Relaxed structures from a DFT study of an O vacancy near the interface of SiO2 on the polar faces of GaN

They can include metastable forms and reference structures, such as a clean host or a free molecule. Learned potentials proposed many of the starting structures, and made any amorphous part.

A periodic cell (Ga79H6N75O72Si33), relaxed in r2SCAN:
265
Lattice="11.4786 0 0 -0.4415 11.4701 0 0.483 -0.349 25.1699" pbc="T T T"
N 2.285 8.878 0.439
N 8.448 7.239 0.491
N 4.584 11.142 0.606
N 9.367 4.214 0.688
N 6.237 4.913 0.741
N 3.209 5.762 0.715
N 0.104 6.507 0.716
N 5.398 8.043 0.682
N 0.998 3.496 0.849
N 10.694 9.593 0.826
N 7.707 10.396 0.838
N 1.872 0.487 0.856
N 10.303 1.221 0.904
N 7.184 1.955 0.895
N 4.098 2.753 0.97
Ga 10.24 7.764 1.249
Ga 4.059 9.376 1.218
Ga 3.706 0.912 1.349
Ga 8.003 5.468 1.256
Ga 1.866 7.088 1.266
Ga 7.187 8.583 1.315
Ga 1.013 10.116 1.327
Ga 6.744 0.145 1.393
Ga 8.964 2.463 1.433
Ga 2.75 4.025 1.439
Ga 11.108 4.766 1.36
Ga 4.985 6.233 1.369
Ga 0.551 1.733 1.506
Ga 5.869 3.218 1.524
Ga 9.441 10.921 1.492
N 8.048 5.518 3.248
N 1.886 7.066 3.248
N 10.239 7.797 3.24
N 4.079 9.339 3.218
N 6.74 0.142 3.348
N 3.667 0.911 3.33
N 11.134 4.743 3.317
N 4.975 6.277 3.31
N 7.179 8.559 3.271
N 1.01 10.09 3.284
N 0.571 1.698 3.423
N 8.94 2.459 3.385
N 5.857 3.213 3.437
N 2.754 3.999 3.37
N 9.406 10.867 3.415
Ga 3.205 5.791 3.948
Ga 0.107 6.542 3.901
Ga 8.495 7.282 3.932
Ga 5.403 8.07 3.919
Ga 2.337 8.834 3.931
Ga 10.729 9.559 3.946
Ga 1.901 0.397 3.967
Ga 10.276 1.191 4.025
Ga 7.179 1.921 4.01
Ga 4.072 2.699 4.001
Ga 0.988 3.495 3.998
Ga 9.362 4.261 3.96
Ga 6.305 5.019 3.978
Ga 7.624 10.335 3.97
Ga 4.531 11.099 3.96
N 1.887 0.391 5.92
N 7.165 1.925 5.945
N 0.989 3.473 5.929
N 9.362 4.255 5.911
N 6.296 5.013 5.925
N 3.22 5.772 5.894
N 0.118 6.532 5.874
N 8.497 7.287 5.896
N 5.418 8.06 5.892
N 2.342 8.838 5.893
N 10.739 9.566 5.899
N 7.627 10.332 5.926
N 4.537 11.1 5.924
N 10.277 1.173 5.97
N 4.069 2.703 5.951
Ga 8.93 2.461 6.538
Ga 11.139 4.741 6.53
Ga 1.898 7.046 6.503
Ga 10.262 7.799 6.536
Ga 9.407 10.827 6.546
Ga 6.747 0.137 6.57
Ga 3.644 0.902 6.558
Ga 0.587 1.681 6.565
Ga 5.85 3.225 6.555
Ga 2.743 4.003 6.558
Ga 8.046 5.519 6.589
Ga 4.976 6.281 6.57
Ga 7.18 8.555 6.569
Ga 4.105 9.32 6.571
Ga 1.007 10.089 6.574
N 1.923 7.043 8.431
N 6.759 0.136 8.528
N 3.64 0.901 8.509
N 0.602 1.667 8.521
N 8.915 2.451 8.465
N 5.84 3.225 8.502
N 2.715 4.008 8.499
N 11.136 4.714 8.473
N 4.983 6.271 8.535
N 10.259 7.797 8.491
N 7.192 8.555 8.535
N 4.123 9.314 8.545
N 9.431 10.807 8.496
N 8.029 5.508 8.552
N 1.012 10.091 8.551
Ga 10.264 1.171 9.015
Ga 0.154 6.518 9.001
Ga 7.159 1.946 9.136
Ga 4.047 2.727 9.07
Ga 9.368 4.217 9.127
Ga 2.33 8.793 9.139
Ga 4.54 11.129 9.131
Ga 1.904 0.396 9.228
Ga 0.972 3.456 9.186
Ga 6.26 4.98 9.235
Ga 3.208 5.77 9.18
Ga 8.508 7.281 9.197
Ga 5.454 8.025 9.205
Ga 10.746 9.541 9.209
Ga 7.67 10.338 9.168
N 10.231 1.175 10.891
N 0.221 6.512 10.867
N 3.988 2.753 10.956
N 7.123 1.948 11.087
N 9.354 4.195 11.062
N 3.22 5.759 11.105
N 2.37 8.79 11.085
N 7.741 10.358 11.117
N 4.533 11.142 11.116
N 0.9 3.42 11.207
N 6.217 4.944 11.243
N 8.51 7.26 11.176
N 5.481 8.043 11.226
N 1.93 0.402 11.277
N 10.797 9.478 11.26
Ga 4.122 9.331 11.488
Ga 11.104 4.828 11.602
Ga 6.799 0.15 11.705
Ga 3.745 1.041 11.748
Ga 0.433 1.564 11.709
Ga 8.921 2.407 11.666
Ga 5.718 3.111 11.736
Ga 10.348 7.584 11.67
Ga 9.54 10.9 11.676
Ga 2.714 3.991 11.798
Ga 8.016 5.438 11.763
Ga 1.889 6.995 11.787
Ga 4.917 6.253 11.947
Ga 7.269 8.607 11.882
Ga 1.107 10.034 11.921
O 10.64 5.998 13.063
O 11.002 0.335 13.175
O 4.872 2.031 13.224
H 2.722 3.92 13.323
H 1.661 6.956 13.295
O 6.659 -0.165 13.448
O 8.962 1.979 13.43
O 8.18 5.283 13.55
O 7.398 8.918 13.675
O 1.591 9.83 13.652
O 4.841 6.304 13.772
Si 9.854 0.915 14.243
Si 9.601 5.539 14.241
Si 7.098 10.345 14.39
O 8.545 11.084 14.698
Si 4.966 2.408 14.831
O 3.256 8.073 14.835
O 6.088 3.599 14.887
Si 2.465 9.482 14.948
O 10.101 4.208 14.987
Si 3.973 6.644 15.092
O 3.6 10.636 15.082
O 2.827 5.487 15.299
O 9.634 6.79 15.268
O 3.523 2.915 15.365
O 10.597 1.649 15.475
O 0.974 3.498 15.651
O 6.17 10.243 15.724
O 5.461 1.202 15.777
Si 10.893 3.178 15.943
Si 2.482 4.031 15.92
O 7.406 5.757 16.047
Si 4.821 11.082 16.049
Si 6.792 4.243 16.201
O 1.585 9.463 16.288
Si 8.535 6.886 16.437
O 4.824 6.754 16.508
O 8.185 8.464 16.632
O 7.886 3.204 16.778
O 10.539 9.763 16.755
O 5.609 4.4 17.307
Si 9.059 9.6 17.407
O 10.358 3.303 17.487
O 2.549 4.159 17.507
Si 0.512 9.497 17.465
O 4.431 10.82 17.594
O 8.187 10.958 17.603
Si 5.274 5.906 17.839
O 9.137 6.422 17.865
Si 8.84 3.132 18.1
O 0.556 8.076 18.26
O 0.89 10.711 18.489
O 6.613 6.38 18.671
O 8.643 1.743 18.906
Si 2.745 4.862 18.928
O 4.046 5.838 18.882
O 9.43 9.176 18.936
Si 5.062 -0.233 19.147
Si 8.231 0.17 19.06
O 8.383 4.321 19.122
Si 8.149 5.933 19.06
O 1.45 5.759 19.321
O 6.653 0.017 19.391
O 4.244 1.155 19.386
Si 0.983 7.286 19.613
O 3.006 3.619 19.905
Si 1.191 -0.166 19.999
O 1.752 1.35 20.141
O 4.053 10.011 20.066
O 2.27 8.032 20.244
Si 9.345 10.221 20.209
Si 3.219 2.067 20.268
O 8.584 6.647 20.432
O 10.665 11.17 20.412
O 11.194 7.252 20.644
Si 2.853 9.363 20.952
O 1.641 10.435 21.029
Si 9.711 7.482 21.25
O 9.33 9.069 21.375
O 3.901 2.202 21.725
O 5.351 0.064 22.33
O 3.22 8.944 22.484
Si 4.821 1.491 22.824
O 9.636 6.855 22.776
O 5.708 8.984 23.4
O 4.906 4.487 23.501
O 11.028 4.647 23.52
O 1.095 7.675 23.517
O 6.038 2.257 23.584
O 9.788 2.257 23.598
O 8.349 4.435 23.615
O 2.312 5.065 23.559
O 6.964 6.592 23.643
O 1.125 1.22 23.73
O 7.78 -0.215 23.778
O 4.266 6.927 23.799
Si 2.264 8.724 23.79
O 8.288 8.678 23.828
Ga 5.591 10.721 23.784
O 9.908 10.682 23.821
Ga 0.748 5.925 23.923
Si 8.517 7.095 23.918
O 1.613 10.222 23.876
O 3.709 1.021 23.98
Si 9.779 3.797 24.032
Ga 6.592 4.03 23.963
Ga 10.858 0.922 24.102
Si 3.764 5.401 24.087
Si 5.723 7.582 24.08
Si 8.438 10.209 24.237
Si 2.302 0.295 24.267
H 7.633 1.573 25.039
H 1.494 3.089 24.995
H 11.127 9.365 24.979
H 4.663 2.431 25.125

A periodic cell (Ga79H6N75O72Si33, charge +1, net moment 1 μB), relaxed in r2SCAN:
265
Lattice="11.4786 0 0 -0.4415 11.4701 0 0.483 -0.349 25.1699" pbc="T T T"
N 2.305 8.861 0.44
N 8.464 7.233 0.51
N 4.603 11.127 0.599
N 9.387 4.201 0.689
N 6.26 4.899 0.746
N 3.229 5.746 0.714
N 0.124 6.494 0.716
N 5.416 8.028 0.685
N 1.894 0.476 0.845
N 1.014 3.483 0.844
N 10.715 9.581 0.82
N 7.727 10.369 0.817
N 10.321 1.203 0.894
N 7.204 1.939 0.891
N 4.114 2.74 0.968
Ga 4.077 9.362 1.222
Ga 8.023 5.452 1.268
Ga 1.886 7.072 1.272
Ga 10.263 7.754 1.257
Ga 7.199 8.571 1.332
Ga 1.031 10.107 1.326
Ga 6.767 0.129 1.385
Ga 3.725 0.9 1.351
Ga 8.983 2.448 1.431
Ga 2.765 4.011 1.44
Ga 11.127 4.752 1.364
Ga 5.003 6.217 1.373
Ga 0.569 1.719 1.501
Ga 5.887 3.201 1.524
Ga 9.458 10.905 1.489
N 1.9 7.059 3.248
N 10.254 7.79 3.241
N 4.092 9.331 3.216
N 6.755 0.134 3.339
N 3.68 0.904 3.327
N 11.148 4.737 3.317
N 8.063 5.511 3.252
N 4.988 6.269 3.311
N 7.192 8.552 3.276
N 1.023 10.084 3.28
N 0.584 1.692 3.417
N 8.955 2.452 3.381
N 5.871 3.205 3.435
N 2.766 3.992 3.369
N 9.418 10.86 3.409
Ga 3.217 5.784 3.949
Ga 0.121 6.535 3.905
Ga 8.51 7.275 3.935
Ga 5.414 8.063 3.92
Ga 2.349 8.828 3.929
Ga 10.742 9.554 3.945
Ga 1.913 0.391 3.964
Ga 10.289 1.185 4.022
Ga 7.194 1.915 4.006
Ga 4.085 2.694 3.999
Ga 1 3.488 3.998
Ga 9.377 4.254 3.962
Ga 6.319 5.011 3.977
Ga 7.638 10.33 3.97
Ga 4.545 11.093 3.956
N 1.894 0.391 5.916
N 7.175 1.927 5.942
N 4.077 2.704 5.949
N 0.995 3.473 5.929
N 9.372 4.255 5.912
N 6.306 5.013 5.923
N 3.228 5.773 5.894
N 0.127 6.53 5.876
N 8.507 7.285 5.897
N 5.425 8.059 5.89
N 2.349 8.836 5.889
N 10.747 9.566 5.897
N 7.637 10.333 5.922
N 4.545 11.1 5.918
N 10.286 1.174 5.968
Ga 3.65 0.904 6.549
Ga 8.94 2.464 6.536
Ga 5.857 3.227 6.55
Ga 11.147 4.742 6.534
Ga 1.905 7.046 6.504
Ga 10.272 7.799 6.534
Ga 9.416 10.829 6.54
Ga 6.755 0.138 6.559
Ga 0.595 1.683 6.564
Ga 2.749 4.004 6.554
Ga 8.054 5.517 6.588
Ga 4.984 6.279 6.566
Ga 7.189 8.555 6.56
Ga 4.111 9.319 6.563
Ga 1.016 10.09 6.568
N 1.925 7.049 8.434
N 6.763 0.144 8.516
N 3.639 0.91 8.501
N 0.605 1.676 8.524
N 8.922 2.465 8.466
N 5.841 3.237 8.499
N 2.715 4.016 8.497
N 11.139 4.723 8.482
N 4.987 6.274 8.53
N 10.265 7.802 8.491
N 7.198 8.56 8.526
N 4.123 9.319 8.537
N 1.015 10.097 8.547
N 9.436 10.817 8.491
N 8.031 5.512 8.555
Ga 10.267 1.181 9.009
Ga 0.159 6.525 9.011
Ga 7.162 1.957 9.115
Ga 4.047 2.735 9.058
Ga 9.372 4.23 9.137
Ga 2.331 8.799 9.135
Ga 7.673 10.345 9.148
Ga 4.541 11.136 9.104
Ga 1.905 0.401 9.219
Ga 0.974 3.468 9.188
Ga 6.263 4.991 9.236
Ga 3.212 5.777 9.174
Ga 8.513 7.286 9.187
Ga 5.458 8.03 9.185
Ga 10.748 9.549 9.197
N 10.229 1.194 10.889
N 3.983 2.766 10.946
N 0.22 6.527 10.883
N 7.12 1.965 11.065
N 9.352 4.22 11.086
N 3.221 5.769 11.099
N 2.369 8.802 11.088
N 7.737 10.371 11.099
N 4.527 11.156 11.086
N 0.896 3.441 11.221
N 8.512 7.269 11.165
N 5.48 8.054 11.203
N 10.791 9.496 11.248
N 1.924 0.408 11.284
N 6.213 4.964 11.261
Ga 4.127 9.345 11.453
Ga 8.914 2.422 11.649
Ga 11.1 4.855 11.625
Ga 6.791 0.166 11.655
Ga 3.741 1.049 11.716
Ga 0.433 1.583 11.699
Ga 5.716 3.124 11.715
Ga 10.344 7.611 11.664
Ga 9.535 10.913 11.656
Ga 2.717 4.005 11.794
Ga 8.012 5.461 11.782
Ga 1.896 7.005 11.79
Ga 7.267 8.611 11.841
Ga 4.906 6.282 11.944
Ga 1.098 10.037 11.915
O 10.626 6.072 13.096
O 10.971 0.35 13.177
O 4.889 2.042 13.207
H 2.748 3.943 13.321
H 1.708 6.944 13.305
O 6.611 -0.16 13.397
O 8.914 2.002 13.42
O 8.161 5.376 13.587
O 7.385 8.906 13.641
O 1.487 9.749 13.664
O 4.757 6.461 13.767
Si 9.805 0.927 14.212
Si 9.583 5.633 14.273
Si 7.037 10.333 14.317
O 8.496 11.071 14.643
Si 4.974 2.391 14.809
O 6.09 3.594 14.903
O 10.097 4.299 15.025
Si 2.312 9.479 15.002
Si 3.932 6.679 15.132
O 3.099 8.068 15.071
O 3.445 10.644 15.125
O 2.854 5.46 15.341
O 9.588 6.888 15.331
O 3.529 2.879 15.354
O 10.532 1.678 15.455
O 0.976 3.484 15.615
O 6.044 10.148 15.605
O 5.455 1.157 15.738
Si 10.89 3.202 15.903
Si 2.493 3.992 15.91
Si 4.747 11.044 15.996
O 7.45 5.736 16.136
Si 6.802 4.221 16.214
O 1.32 9.567 16.284
O 4.875 6.747 16.501
Si 8.525 6.913 16.53
O 7.893 3.151 16.764
O 8.089 8.491 16.83
O 10.354 9.847 17.15
O 7.877 11.173 17.149
O 5.634 4.378 17.333
Si 8.779 9.84 17.353
O 10.39 3.309 17.469
O 2.56 4.07 17.506
Si 0.443 9.555 17.605
O 4.431 10.792 17.568
Si 5.297 5.895 17.832
O 9.146 6.48 17.963
Si 8.882 3.118 18.052
O 0.523 8.106 18.337
O 0.904 10.783 18.578
Si 8.069 0.233 18.671
O 6.623 6.349 18.71
O 8.719 1.681 18.842
O 4.048 5.845 18.843
Si 2.778 4.838 18.89
Si 5.023 -0.252 19.117
O 8.394 4.265 19.091
Si 8.143 5.872 19.098
O 1.483 5.744 19.244
O 8.624 10.324 19.153
O 6.64 0.035 19.326
O 4.228 1.138 19.366
Si 1.015 7.236 19.632
O 3.078 3.647 19.915
O 4.069 9.987 20.049
Si 1.267 -0.085 20.097
Si 9.961 9.895 20.142
O 1.799 1.422 20.234
Si 3.288 2.106 20.295
O 2.263 8.029 20.271
O 8.599 6.483 20.511
O 11.161 -0.208 20.572
O 11.241 7.044 20.666
Si 2.889 9.346 20.979
O 1.704 10.457 21.068
Si 9.777 7.256 21.304
O 9.438 8.869 21.254
O 4.027 2.231 21.711
O 5.383 0.044 22.33
O 3.263 8.921 22.495
Si 4.878 1.476 22.839
O 9.687 6.764 22.845
O 5.755 8.96 23.395
O 4.939 4.464 23.508
O 11.074 4.602 23.52
O 2.345 5.043 23.549
O 1.131 7.649 23.5
O 6.089 2.232 23.607
O 9.805 2.237 23.595
O 8.379 4.417 23.612
O 1.145 1.189 23.705
O 6.995 6.577 23.655
O 7.808 -0.243 23.758
O 4.294 6.906 23.794
Si 2.295 8.699 23.805
O 8.367 8.657 23.764
Ga 5.619 10.695 23.791
O 9.934 10.665 23.789
Ga 0.782 5.896 23.934
O 1.651 10.201 23.867
O 3.725 1.02 23.953
Si 9.807 3.775 24.035
Ga 6.626 4.013 23.979
Si 8.54 7.075 23.954
Ga 10.879 0.904 24.097
Si 3.793 5.379 24.089
Si 5.746 7.563 24.087
Si 8.467 10.184 24.22
Si 2.327 0.28 24.258
H 7.65 1.563 25.035
H 1.51 3.083 24.99
H 11.147 9.351 24.974
H 4.675 2.421 25.124

A periodic cell (Ga79H6N75O72Si33, charge +2), relaxed in r2SCAN:
265
Lattice="11.4786 0 0 -0.4415 11.4701 0 0.483 -0.349 25.1699" pbc="T T T"
N 8.457 7.237 0.449
N 2.291 8.857 0.419
N 9.376 4.188 0.649
N 4.549 11.121 0.599
N 10.273 1.149 0.746
N 6.248 4.896 0.721
N 3.22 5.74 0.69
N 0.115 6.485 0.683
N 5.405 8.027 0.67
N 7.719 10.384 0.717
N 1.862 0.466 0.809
N 0.994 3.466 0.807
N 10.697 9.571 0.761
N 7.175 1.941 0.861
N 4.101 2.732 0.957
Ga 8.013 5.449 1.233
Ga 1.875 7.062 1.248
Ga 10.252 7.736 1.226
Ga 4.056 9.348 1.223
Ga 6.733 0.135 1.347
Ga 11.116 4.745 1.335
Ga 7.196 8.557 1.29
Ga 1.02 10.095 1.303
Ga 3.686 0.901 1.351
Ga 0.527 1.698 1.44
Ga 8.96 2.43 1.375
Ga 2.75 4.002 1.417
Ga 4.993 6.21 1.357
Ga 9.438 10.877 1.446
Ga 5.871 3.204 1.513
N 8.068 5.496 3.221
N 1.901 7.046 3.225
N 10.255 7.779 3.21
N 7.2 8.546 3.235
N 4.093 9.317 3.207
N 6.757 0.116 3.304
N 3.672 0.89 3.319
N 8.963 2.426 3.328
N 2.765 3.975 3.349
N 11.148 4.72 3.29
N 4.995 6.256 3.293
N 1.019 10.071 3.256
N 0.564 1.671 3.36
N 5.878 3.19 3.422
N 9.415 10.845 3.356
Ga 1.903 0.381 3.946
Ga 9.378 4.229 3.935
Ga 3.221 5.77 3.927
Ga 0.124 6.52 3.879
Ga 8.514 7.258 3.911
Ga 5.422 8.049 3.902
Ga 2.349 8.813 3.914
Ga 10.74 9.54 3.925
Ga 4.548 11.079 3.942
Ga 10.286 1.164 4.005
Ga 7.204 1.897 3.986
Ga 4.092 2.68 3.986
Ga 0.997 3.465 3.972
Ga 6.327 4.997 3.965
Ga 7.639 10.317 3.954
N 1.908 0.377 5.905
N 7.206 1.9 5.927
N 4.107 2.68 5.935
N 1.013 3.443 5.911
N 9.384 4.218 5.891
N 6.329 4.988 5.913
N 3.249 5.756 5.87
N 0.142 6.513 5.85
N 8.522 7.259 5.875
N 5.447 8.042 5.874
N 2.367 8.82 5.873
N 10.756 9.551 5.877
N 7.658 10.313 5.909
N 4.569 11.08 5.905
N 10.304 1.147 5.95
Ga 3.676 0.88 6.536
Ga 8.966 2.429 6.548
Ga 5.89 3.2 6.546
Ga 2.78 3.983 6.519
Ga 11.158 4.722 6.502
Ga 5.008 6.259 6.549
Ga 1.924 7.027 6.484
Ga 10.287 7.779 6.516
Ga 1.031 10.067 6.55
Ga 6.778 0.118 6.561
Ga 0.605 1.657 6.566
Ga 8.079 5.489 6.582
Ga 7.211 8.531 6.551
Ga 4.132 9.301 6.557
Ga 9.433 10.811 6.551
N 11.158 4.705 8.448
N 1.957 7.027 8.414
N 6.801 0.118 8.525
N 3.691 0.877 8.496
N 0.633 1.648 8.55
N 8.972 2.408 8.491
N 5.896 3.198 8.502
N 2.777 3.995 8.459
N 5.029 6.25 8.514
N 10.29 7.78 8.47
N 7.234 8.528 8.517
N 4.157 9.297 8.541
N 1.044 10.066 8.528
N 9.465 10.798 8.51
N 8.075 5.472 8.557
Ga 4.096 2.707 9.049
Ga 0.186 6.507 8.983
Ga 10.299 1.134 9.089
Ga 1.03 3.485 9.105
Ga 9.409 4.179 9.149
Ga 3.253 5.761 9.15
Ga 2.362 8.774 9.131
Ga 4.591 11.108 9.132
Ga 1.964 0.354 9.183
Ga 7.21 1.919 9.156
Ga 6.299 4.962 9.233
Ga 8.548 7.253 9.185
Ga 5.495 8.003 9.181
Ga 10.779 9.518 9.202
Ga 7.7 10.308 9.164
N 4.047 2.734 10.937
N 0.258 6.499 10.852
N 10.331 1.125 11.032
N 7.195 1.915 11.12
N 0.992 3.486 11.115
N 9.405 4.13 11.106
N 3.271 5.762 11.073
N 2.397 8.787 11.089
N 7.763 10.321 11.108
N 4.596 11.119 11.145
N 8.552 7.228 11.177
N 5.523 8.025 11.201
N 10.834 9.447 11.219
N 1.995 0.378 11.284
N 6.253 4.934 11.26
Ga 0.606 1.665 11.435
Ga 4.158 9.303 11.457
Ga 11.149 4.826 11.59
Ga 6.856 0.116 11.735
Ga 3.811 1.03 11.748
Ga 5.777 3.092 11.724
Ga 10.393 7.571 11.656
Ga 9.547 10.804 11.747
Ga 8.977 2.346 11.786
Ga 2.796 4.004 11.762
Ga 8.062 5.405 11.773
Ga 1.93 6.978 11.774
Ga 4.943 6.261 11.945
Ga 7.3 8.572 11.854
Ga 1.112 10.001 11.935
O 10.692 5.971 13.066
O 4.931 1.993 13.205
H 2.769 3.912 13.285
H 1.719 6.926 13.284
O 6.879 -0.118 13.521
O 8.912 1.776 13.546
O 10.111 11.172 13.471
O 8.226 5.249 13.564
O 7.4 8.883 13.681
O 1.422 9.753 13.702
O 4.723 6.506 13.75
Si 9.657 5.5 14.243
Si 9.749 0.72 14.411
Si 6.956 10.201 14.476
Si 4.995 2.386 14.809
O 6.102 3.593 14.874
O 10.154 4.131 14.937
Si 2.271 9.505 15.037
Si 3.881 6.692 15.12
O 3.032 8.076 15.069
O 3.419 10.671 15.085
O 3.546 2.876 15.324
O 2.826 5.444 15.294
O 9.678 6.76 15.27
O 8.36 10.932 15.342
O 10.604 1.533 15.514
O 1.007 3.397 15.648
O 5.466 1.148 15.734
O 5.915 10.084 15.702
Si 10.921 3.102 15.921
Si 2.506 3.978 15.905
O 7.427 5.789 16.039
Si 4.655 11.07 16.047
Si 6.807 4.269 16.176
Si 8.529 6.962 16.377
O 8.116 8.553 16.417
O 1.39 9.669 16.388
O 4.824 6.776 16.476
O 7.903 3.22 16.741
Si 8.775 9.994 16.768
O 10.356 9.894 16.928
O 5.635 4.431 17.288
O 10.379 3.275 17.453
O 2.614 4.089 17.492
Si 0.349 9.659 17.601
O 4.31 10.863 17.6
Si 5.288 5.94 17.805
O 9.1 6.649 17.855
O 8.134 10.732 18.03
Si 8.858 3.162 18.061
O 0.393 8.236 18.378
O 6.61 6.426 18.654
O 0.621 10.865 18.667
O 4.061 5.875 18.841
O 8.656 1.765 18.864
Si 2.764 4.903 18.862
O 8.444 4.408 19.03
Si 8.154 6.016 19.016
Si 4.98 -0.156 19.14
O 1.474 5.849 19.111
Si 8.125 0.274 19.233
O 6.535 0.212 19.365
O 4.131 1.209 19.364
Si 0.994 7.317 19.581
O 2.987 3.736 19.937
O 4.088 10.036 20.051
Si 1.216 -0.022 20.179
O 2.265 8.084 20.219
O 1.747 1.493 20.26
Si 3.22 2.189 20.291
O 8.61 6.703 20.402
O 8.734 -0.249 20.659
O 11.278 7.061 20.66
O 11.271 -0.042 20.948
Si 2.901 9.386 20.942
O 1.749 10.515 21.05
Si 9.815 7.398 21.226
O 9.645 9.02 21.204
Si 9.559 10.602 21.431
O 3.987 2.314 21.703
O 5.284 0.071 22.318
O 3.268 8.935 22.47
O 9.675 6.805 22.75
Si 4.82 1.526 22.809
O 9.575 10.85 23.157
O 5.793 8.996 23.419
O 9.741 2.282 23.513
O 4.946 4.521 23.462
O 11.057 4.618 23.488
O 2.337 5.05 23.528
O 1.114 7.66 23.481
O 1.098 1.134 23.629
O 6.043 2.255 23.592
O 8.359 4.483 23.599
O 6.984 6.629 23.611
O 8.435 8.687 23.682
O 7.636 -0.189 23.787
O 4.267 6.941 23.786
Si 2.297 8.692 23.769
O 1.625 10.189 23.839
Ga 5.445 10.712 23.792
O 3.668 1.066 23.936
Ga 0.772 5.904 23.89
Si 8.545 7.073 23.876
Ga 10.833 0.968 23.974
Si 9.781 3.814 23.995
Ga 6.607 4.025 23.95
Si 3.784 5.397 24.062
Si 5.727 7.578 24.073
Si 8.278 10.197 24.125
Si 2.301 0.269 24.222
H 11.201 9.265 24.91
H 7.592 1.571 25.006
H 1.505 3.097 24.953
H 4.675 2.406 25.114
